Relaxed structures: P63/mmc BN(0001) on I-42d AgAlS2(101)

12 cells of BN(0001) on 2 of AgAlS2(101), with [5-4-10] along [11-1]; the film is strained by +4.9% and −1.7% in the plane and +0.7% along its normal. The learned potential PET-MAD placed the film on the substrate, for up to three pairs of terminations. DFT then relaxed up to 6 Å on each side of the interface, with the rest of the substrate held and the rest of the film rigid, and the same atoms of each slab alone.

The interface (16 Ag, 16 Al, 72 B, 72 N and 32 S atoms), relaxed in r2SCAN+rVV10:
208
Lattice="-2.8537 5.8781 0 -8.5612 -5.8781 0 0 0 51.84" pbc="T T F"
S -7.201 0.353 6.667
S -1.493 0.353 6.667
S -10.184 -1.905 7.468
S -4.476 -1.905 7.468
Al -8.199 1.971 7.683
Al -2.491 1.971 7.683
Al -5.731 -0.205 8.218
Al -2.877 5.673 8.218
S -7.246 -4.277 8.739
S -4.392 1.601 8.739
Ag -8.697 -2.293 9.478
Ag -5.843 3.585 9.478
S -6.87 -0.624 10.146
S -1.163 -0.624 10.146
Ag -8.556 1.194 10.727
Ag -2.849 1.194 10.727
S -9.988 -2.743 11.616
S -4.281 -2.743 11.616
Al -5.707 -1.049 12.02
Al -2.854 4.829 12.02
S -10.24 0.767 12.643
S -4.532 0.767 12.643
Al -8.561 -3.296 13.267
Al -5.708 2.583 13.267
S -7.134 -1.602 13.671
S -4.281 4.276 13.671
Ag -8.561 0.336 14.515
Ag -2.854 0.336 14.515
S -6.883 2.152 15.138
S -1.175 2.152 15.138
Ag -5.707 -1.91 15.762
Ag -2.854 3.968 15.762
S -9.988 0.028 16.606
S -4.281 0.028 16.606
Al -8.561 -4.156 17.009
Al -5.707 1.722 17.009
S -7.386 -2.34 17.633
S -4.532 3.538 17.633
Al -8.561 -0.525 18.257
Al -2.854 -0.525 18.257
S -7.134 1.169 18.661
S -1.427 1.169 18.661
Ag -5.707 -2.771 19.504
Ag -2.854 3.107 19.504
S -9.736 -0.955 20.128
S -4.029 -0.955 20.128
Ag -8.577 -5.029 20.767
Ag -5.721 0.851 20.765
S -7.132 -3.093 21.602
S -4.28 2.788 21.604
Al -8.564 -1.407 22
Al -2.861 -1.408 22.003
S -7.402 0.424 22.63
S -1.704 0.427 22.628
Al -5.773 -3.669 23.333
Al -2.924 2.213 23.337
S -10.085 -1.873 23.622
S -4.378 -1.875 23.628
Ag -8.334 -5.501 24.168
Ag -5.475 0.379 24.185
Ag -8.432 -2.779 25.078
Ag -5.593 3.097 25.106
S -6.56 -4.201 25.318
S -3.703 1.693 25.33
B -8.828 -4.752 28.429
N -8.182 -3.445 28.425
B -6.685 -3.282 28.437
B -9.069 -2.3 28.416
N -6.042 -1.976 28.408
B -4.551 -1.807 28.407
N -8.421 -0.995 28.393
B -6.925 -0.83 28.41
N -3.903 -0.505 28.411
B -2.41 -0.337 28.41
N -10.794 -0.016 28.412
B -9.303 0.154 28.428
N -6.276 0.474 28.421
B -4.783 0.643 28.445
N -1.759 0.966 28.427
B -7.165 1.616 28.437
B -2.647 2.108 28.442
N -6.518 2.924 28.403
B -5.02 3.085 28.436
N -2.001 3.413 28.412
N -4.376 4.393 28.395
B -2.882 4.56 28.404
N -8.653 1.454 28.476
N -4.137 1.944 28.492
N -8.904 -4.745 31.704
B -8.254 -3.442 31.702
N -6.761 -3.276 31.705
N -9.137 -2.295 31.703
B -6.113 -1.972 31.703
N -4.621 -1.806 31.703
B -8.493 -0.989 31.703
N -7 -0.828 31.703
B -3.974 -0.501 31.704
N -2.481 -0.338 31.704
B -10.87 -0.01 31.699
N -9.377 0.156 31.705
B -6.351 0.476 31.704
N -4.857 0.644 31.706
B -1.835 0.967 31.703
B -8.729 1.459 31.703
N -7.235 1.622 31.706
B -4.209 1.948 31.702
N -2.716 2.114 31.706
B -6.589 2.927 31.705
N -5.096 3.091 31.705
B -2.07 3.419 31.703
B -4.449 4.396 31.704
N -2.956 4.564 31.703
B -8.797 -4.757 34.966
N -8.15 -3.452 34.966
B -6.657 -3.287 34.966
B -9.035 -2.308 34.966
N -6.01 -1.983 34.966
B -4.517 -1.818 34.966
N -8.388 -1.003 34.966
B -6.895 -0.838 34.966
N -3.869 -0.513 34.966
B -2.376 -0.348 34.966
N -10.766 -0.024 34.966
B -9.273 0.142 34.966
N -6.247 0.466 34.966
B -4.754 0.631 34.966
N -1.729 0.956 34.966
N -8.626 1.446 34.966
B -7.133 1.611 34.966
N -4.107 1.936 34.966
B -2.614 2.101 34.966
N -6.485 2.916 34.966
B -4.992 3.081 34.966
N -1.967 3.405 34.966
N -4.345 4.385 34.966
B -2.852 4.55 34.966
N -8.806 -4.755 38.226
B -8.158 -3.451 38.225
N -6.665 -3.286 38.226
N -9.044 -2.306 38.226
B -6.018 -1.981 38.225
N -4.525 -1.816 38.226
B -8.396 -1.001 38.225
N -6.903 -0.836 38.226
B -3.878 -0.512 38.225
N -2.385 -0.346 38.226
B -10.774 -0.022 38.225
N -9.281 0.143 38.226
B -6.256 0.468 38.225
N -4.763 0.633 38.226
B -1.738 0.958 38.225
B -8.634 1.448 38.225
N -7.141 1.613 38.226
B -4.116 1.938 38.225
N -2.623 2.103 38.226
B -6.494 2.917 38.225
N -5.001 3.082 38.226
B -1.975 3.407 38.225
B -4.353 4.387 38.225
N -2.861 4.552 38.226
B -8.769 -4.77 41.612
N -8.123 -3.465 41.611
B -6.629 -3.3 41.612
B -9.007 -2.321 41.612
N -5.983 -1.996 41.611
B -4.489 -1.831 41.612
N -8.361 -1.016 41.611
B -6.867 -0.851 41.612
N -3.843 -0.526 41.611
B -2.348 -0.361 41.612
N -10.739 -0.036 41.611
B -9.245 0.129 41.612
N -6.221 0.454 41.611
B -4.726 0.618 41.612
N -1.702 0.943 41.611
N -8.599 1.433 41.611
B -7.105 1.598 41.612
N -4.08 1.923 41.611
B -2.586 2.088 41.612
N -6.459 2.903 41.611
B -4.964 3.068 41.612
N -1.94 3.393 41.611
N -4.318 4.372 41.611
B -2.824 4.537 41.612
N -8.816 -4.764 44.982
B -8.169 -3.46 44.981
N -6.675 -3.295 44.982
N -9.053 -2.315 44.982
B -6.029 -1.99 44.981
N -4.535 -1.825 44.982
B -8.407 -1.011 44.981
N -6.913 -0.846 44.982
B -3.888 -0.521 44.981
N -2.395 -0.356 44.982
B -10.785 -0.031 44.981
N -9.291 0.134 44.982
B -6.266 0.459 44.981
N -4.773 0.624 44.982
B -1.748 0.949 44.981
B -8.644 1.438 44.981
N -7.151 1.604 44.982
B -4.126 1.928 44.981
N -2.632 2.093 44.982
B -6.504 2.908 44.981
N -5.011 3.073 44.982
B -1.986 3.398 44.981
B -4.364 4.377 44.981
N -2.87 4.543 44.982

The strained slab of P63/mmc BN(0001) alone (72 B and 72 N atoms), relaxed in r2SCAN+rVV10:
144
Lattice="-2.8537 5.8781 0 -8.5612 -5.8781 0 0 0 30.24" pbc="T T F"
B -8.827 -4.765 6.739
N -8.182 -3.461 6.738
B -6.687 -3.296 6.739
B -9.065 -2.316 6.739
N -6.041 -1.991 6.738
B -4.547 -1.826 6.739
N -8.419 -1.011 6.738
B -6.925 -0.847 6.739
N -3.901 -0.522 6.738
B -2.406 -0.357 6.739
N -10.798 -0.032 6.738
B -9.303 0.133 6.739
N -6.279 0.458 6.738
B -4.785 0.623 6.739
N -1.76 0.948 6.738
N -8.657 1.437 6.738
B -7.163 1.603 6.739
N -4.139 1.927 6.738
B -2.644 2.092 6.739
N -6.517 2.907 6.738
B -5.022 3.072 6.739
N -1.998 3.397 6.738
N -4.377 4.377 6.738
B -2.882 4.542 6.739
N -8.897 -4.754 10.097
B -8.249 -3.45 10.098
N -6.756 -3.285 10.097
N -9.135 -2.305 10.097
B -6.109 -1.981 10.098
N -4.616 -1.815 10.097
B -8.487 -1.001 10.098
N -6.994 -0.835 10.097
B -3.969 -0.511 10.098
N -2.476 -0.346 10.097
B -10.865 -0.021 10.098
N -9.372 0.144 10.097
B -6.347 0.469 10.098
N -4.854 0.634 10.097
B -1.828 0.959 10.098
B -8.725 1.448 10.098
N -7.232 1.614 10.097
B -4.207 1.938 10.098
N -2.714 2.103 10.097
B -6.585 2.918 10.098
N -5.092 3.083 10.097
B -2.066 3.408 10.098
B -4.444 4.388 10.098
N -2.951 4.553 10.097
B -8.865 -4.754 13.486
N -8.218 -3.449 13.486
B -6.725 -3.284 13.486
B -9.103 -2.304 13.486
N -6.077 -1.98 13.486
B -4.584 -1.815 13.486
N -8.456 -1 13.486
B -6.962 -0.835 13.486
N -3.937 -0.51 13.486
B -2.444 -0.345 13.486
N -10.834 -0.02 13.486
B -9.341 0.145 13.486
N -6.315 0.47 13.486
B -4.822 0.635 13.486
N -1.797 0.959 13.486
N -8.693 1.449 13.486
B -7.2 1.614 13.486
N -4.175 1.939 13.486
B -2.682 2.104 13.486
N -6.553 2.919 13.486
B -5.06 3.084 13.486
N -2.034 3.409 13.486
N -4.413 4.388 13.486
B -2.92 4.553 13.486
N -8.873 -4.752 16.745
B -8.226 -3.447 16.745
N -6.733 -3.282 16.745
N -9.111 -2.303 16.745
B -6.086 -1.978 16.745
N -4.593 -1.813 16.745
B -8.464 -0.998 16.745
N -6.971 -0.833 16.745
B -3.946 -0.508 16.745
N -2.453 -0.343 16.745
B -10.842 -0.019 16.745
N -9.349 0.147 16.745
B -6.324 0.471 16.745
N -4.831 0.636 16.745
B -1.805 0.961 16.745
B -8.702 1.451 16.745
N -7.209 1.616 16.745
B -4.183 1.941 16.745
N -2.69 2.106 16.745
B -6.561 2.92 16.745
N -5.069 3.086 16.745
B -2.043 3.41 16.745
B -4.421 4.39 16.745
N -2.928 4.555 16.745
B -8.837 -4.767 20.132
N -8.191 -3.462 20.131
B -6.697 -3.297 20.132
B -9.075 -2.317 20.132
N -6.051 -1.992 20.131
B -4.556 -1.828 20.132
N -8.429 -1.013 20.131
B -6.934 -0.848 20.132
N -3.91 -0.523 20.131
B -2.416 -0.358 20.132
N -10.807 -0.033 20.131
B -9.313 0.132 20.132
N -6.288 0.457 20.131
B -4.794 0.622 20.132
N -1.77 0.947 20.131
N -8.667 1.436 20.131
B -7.172 1.601 20.132
N -4.148 1.926 20.131
B -2.654 2.091 20.132
N -6.526 2.906 20.131
B -5.032 3.071 20.132
N -2.008 3.396 20.131
N -4.386 4.375 20.131
B -2.892 4.54 20.132
N -8.883 -4.761 23.502
B -8.236 -3.457 23.5
N -6.743 -3.292 23.502
N -9.121 -2.312 23.502
B -6.096 -1.987 23.5
N -4.603 -1.822 23.502
B -8.474 -1.008 23.5
N -6.981 -0.842 23.502
B -3.956 -0.518 23.5
N -2.462 -0.353 23.502
B -10.852 -0.028 23.5
N -9.359 0.137 23.502
B -6.334 0.462 23.5
N -4.84 0.627 23.502
B -1.816 0.952 23.5
B -8.712 1.442 23.5
N -7.219 1.607 23.502
B -4.194 1.931 23.5
N -2.7 2.096 23.502
B -6.572 2.911 23.5
N -5.078 3.076 23.502
B -2.053 3.401 23.5
B -4.431 4.381 23.5
N -2.938 4.546 23.502

The interface (16 Ag, 16 Al, 72 B, 72 N and 32 S atoms), relaxed in r2SCAN+rVV10:
208
Lattice="-2.8537 5.8781 0 -8.5612 -5.8781 0 0 0 51.84" pbc="T T F"
S -6.558 -3.302 6.636
S -3.704 2.576 6.636
Ag -8.363 -4.724 7.113
Ag -5.509 1.154 7.113
Ag -8.263 -1.991 7.895
Ag -5.409 3.887 7.895
S -7.259 0.287 8.442
S -1.552 0.287 8.442
Al -5.784 -3.77 8.654
Al -2.93 2.108 8.654
S -10.261 -1.993 9.381
S -4.554 -1.993 9.381
Al -5.703 -0.16 10.032
Al -2.849 5.718 10.032
S -7.127 -4.343 10.418
S -4.273 1.535 10.418
Ag -8.582 -2.425 11.255
Ag -5.729 3.453 11.255
S -6.883 -0.619 11.89
S -1.175 -0.619 11.89
Ag -8.561 1.197 12.514
Ag -2.854 1.197 12.514
S -9.988 -2.743 13.358
S -4.281 -2.743 13.358
Al -5.707 -1.049 13.762
Al -2.854 4.829 13.762
S -10.24 0.767 14.385
S -4.532 0.767 14.385
Al -8.561 -3.296 15.009
Al -5.708 2.583 15.009
S -7.134 -1.602 15.413
S -4.281 4.276 15.413
Ag -8.561 0.336 16.256
Ag -2.854 0.336 16.256
S -6.883 2.152 16.88
S -1.175 2.152 16.88
Ag -5.707 -1.91 17.504
Ag -2.854 3.968 17.504
S -9.988 0.028 18.348
S -4.281 0.028 18.348
Al -8.561 -4.156 18.751
Al -5.707 1.722 18.751
S -7.386 -2.34 19.375
S -4.532 3.538 19.375
Al -8.561 -0.525 19.999
Al -2.854 -0.525 19.999
S -7.146 1.178 20.41
S -1.438 1.178 20.41
Ag -5.748 -2.761 21.323
Ag -2.893 3.116 21.321
S -9.723 -0.968 21.868
S -4.016 -0.966 21.868
Ag -8.764 -5.262 22.574
Ag -5.915 0.614 22.577
S -7.289 -3.245 23.289
S -4.433 2.627 23.286
Al -8.609 -1.422 23.799
Al -2.899 -1.429 23.795
Al -5.412 -3.621 24.385
Al -2.56 2.256 24.387
S -7.365 0.267 24.617
S -1.66 0.264 24.609
S -10.117 -1.963 25.321
S -4.399 -1.972 25.323
N -8.801 -4.553 28.463
B -7.309 -4.39 28.468
B -9.683 -3.407 28.479
N -6.66 -3.086 28.473
B -5.165 -2.919 28.503
N -9.037 -2.104 28.517
B -7.546 -1.94 28.496
N -4.519 -1.617 28.543
B -3.028 -1.45 28.502
B -9.923 -0.961 28.493
N -6.897 -0.636 28.491
B -5.403 -0.472 28.501
N -2.38 -0.145 28.484
B -0.886 0.02 28.477
N -9.276 0.345 28.466
B -7.782 0.508 28.474
N -4.756 0.834 28.465
B -3.263 0.999 28.471
N -7.135 1.814 28.472
B -5.642 1.98 28.47
N -2.616 2.305 28.461
N -4.993 3.284 28.481
B -3.502 3.451 28.482
N -2.855 4.754 28.495
B -8.876 -4.568 31.773
N -7.384 -4.401 31.771
B -6.736 -3.097 31.774
N -5.243 -2.933 31.774
B -9.117 -2.119 31.773
N -7.623 -1.953 31.774
B -4.596 -1.628 31.774
N -3.103 -1.462 31.774
N -10 -0.973 31.773
B -6.975 -0.649 31.773
N -5.482 -0.484 31.775
B -2.454 -0.158 31.772
N -0.962 0.006 31.773
B -9.353 0.332 31.772
N -7.86 0.497 31.773
B -4.834 0.82 31.775
N -3.342 0.984 31.771
B -7.211 1.801 31.774
N -5.718 1.966 31.773
B -2.694 2.289 31.774
N -1.201 2.453 31.772
B -5.072 3.271 31.774
N -3.579 3.434 31.772
B -2.931 4.739 31.773
N -8.788 -4.579 35.04
B -7.295 -4.414 35.04
B -9.674 -3.434 35.04
N -6.648 -3.109 35.04
B -5.155 -2.944 35.04
N -9.026 -2.13 35.04
B -7.533 -1.965 35.04
N -4.508 -1.64 35.04
B -3.015 -1.475 35.04
B -9.911 -0.985 35.04
N -6.886 -0.66 35.04
B -5.393 -0.495 35.04
N -2.368 -0.17 35.04
B -0.874 -0.005 35.04
N -9.264 0.319 35.04
B -7.771 0.485 35.04
N -4.746 0.809 35.04
B -3.253 0.974 35.04
N -7.124 1.789 35.04
B -5.631 1.954 35.04
N -2.605 2.279 35.04
N -4.984 3.258 35.04
B -3.49 3.424 35.04
N -2.843 4.728 35.04
B -8.797 -4.577 38.3
N -7.304 -4.412 38.3
N -9.682 -3.432 38.3
B -6.657 -3.108 38.3
N -5.164 -2.943 38.3
B -9.035 -2.128 38.3
N -7.542 -1.963 38.3
B -4.516 -1.638 38.3
N -3.023 -1.473 38.3
N -9.92 -0.983 38.3
B -6.894 -0.659 38.3
N -5.402 -0.493 38.3
B -2.376 -0.169 38.3
N -0.883 -0.004 38.3
B -9.273 0.321 38.3
N -7.78 0.486 38.3
B -4.754 0.811 38.3
N -3.261 0.976 38.3
B -7.132 1.791 38.3
N -5.639 1.956 38.3
B -2.614 2.28 38.3
B -4.992 3.26 38.3
N -3.499 3.425 38.3
B -2.852 4.73 38.3
N -8.762 -4.592 41.686
B -7.268 -4.427 41.687
B -9.646 -3.447 41.687
N -6.621 -3.122 41.686
B -5.127 -2.957 41.687
N -9 -2.143 41.686
B -7.505 -1.978 41.687
N -4.481 -1.653 41.686
B -2.987 -1.488 41.687
B -9.883 -0.998 41.687
N -6.859 -0.673 41.686
B -5.365 -0.508 41.687
N -2.341 -0.183 41.686
B -0.847 -0.018 41.687
N -9.238 0.307 41.686
B -7.743 0.471 41.687
N -4.719 0.796 41.686
B -3.225 0.961 41.687
N -7.097 1.776 41.686
B -5.603 1.941 41.687
N -2.579 2.266 41.686
N -4.957 3.246 41.686
B -3.462 3.41 41.687
N -2.817 4.715 41.686
B -8.807 -4.587 45.055
N -7.314 -4.421 45.056
N -9.692 -3.442 45.056
B -6.667 -3.117 45.055
N -5.173 -2.952 45.056
B -9.045 -2.137 45.055
N -7.552 -1.972 45.056
B -4.527 -1.648 45.055
N -3.033 -1.483 45.056
N -9.93 -0.993 45.056
B -6.905 -0.668 45.055
N -5.411 -0.503 45.056
B -2.386 -0.178 45.055
N -0.893 -0.013 45.056
B -9.283 0.312 45.055
N -7.789 0.477 45.056
B -4.764 0.802 45.055
N -3.271 0.967 45.056
B -7.143 1.781 45.055
N -5.649 1.946 45.056
B -2.624 2.271 45.055
B -5.002 3.251 45.055
N -3.509 3.416 45.056
B -2.862 4.72 45.055
